Relaxed surfaces of ThOTe (P4/nmm)

Miller indices refer to the conventional cell with roughly a = 4.1 Å, c = 7.6 Å. A slab's termination, or an adsorbate's site, needn't be the most stable one. Unless it was free, the lattice is the bulk crystal's, which may come from another functional.

A (001) slab (4 O, 4 Te and 4 Th atoms), relaxed in r2SCAN:
12
Lattice="4.0404 0 0 0 4.0404 0 0 0 30.4702" pbc="T T F"
Te 3.03 3.03 7.828
Th 1.01 1.01 9.458
O 3.03 1.01 10.772
O 1.01 3.03 10.772
Th 3.03 3.03 12.086
Te 1.01 1.01 13.702
Te 3.03 3.03 16.768
Th 1.01 1.01 18.385
O 3.03 1.01 19.698
O 1.01 3.03 19.698
Th 3.03 3.03 21.012
Te 1.01 1.01 22.642
